Relaxed point defects in Au2SnIn3 (Pn-3m)

Each is one defect in a periodic cell, named by the atoms that it adds and removes. Nearby atoms may have rearranged, and its site needn't be the most stable one. Unless it was free, the lattice is the bulk crystal's, which may come from another functional.

One interstitial H atom (Au16HIn24Sn8), relaxed in r2SCAN with the lattice free:
49
Lattice="6.8294 6.8223 6.6013 -6.4736 6.4736 -6.6084 -6.4666 6.4666 6.5942" pbc="T T T"
Au -6.469 9.703 -3.316
Sn -1.522 4.945 -1.607
In -4.76 8.127 -1.627
In -4.849 11.309 -1.565
Sn -8.042 11.407 -1.63
Sn -1.342 11.603 -1.612
Au -3.238 3.252 0.008
Au -6.447 6.461 -0.032
Au -3.029 9.874 -0.01
Au 0.365 13.284 0.005
In 1.61 4.849 1.541
In -1.572 4.939 1.604
In -8.054 8.118 1.647
Sn -4.754 8.177 1.583
In -7.977 11.415 1.568
In -1.347 11.579 1.586
Sn -11.232 14.597 1.592
In -1.44 8.256 1.704
In -4.684 11.488 1.714
In 1.974 11.637 1.696
In -7.91 14.73 1.684
In -1.3 14.875 1.681
H 2.354 5.579 3.292
Au -3.173 6.564 3.298
Au -6.393 9.772 3.285
Au 0.258 9.952 3.286
Au -9.601 12.993 3.273
Au -2.988 13.177 3.285
Au -6.213 16.423 3.284
In -8.047 8.111 4.924
In -1.436 8.255 4.886
In -4.678 11.482 4.857
In 1.978 11.639 4.874
In -7.91 14.725 4.866
In -1.291 14.866 4.89
In -4.751 8.189 5.003
In 1.908 8.358 5.002
Sn -1.338 11.586 4.976
In -4.587 14.818 4.984
Au 0.201 6.672 6.592
Au -3.02 9.893 6.587
Au -6.292 13.136 6.58
Au -2.882 16.531 6.565
Sn 1.894 8.354 8.203
In -1.334 11.6 8.177
Sn -4.563 14.824 8.183
In 1.947 11.669 8.305
Au -2.845 13.314 9.887
In 1.946 11.666 11.483
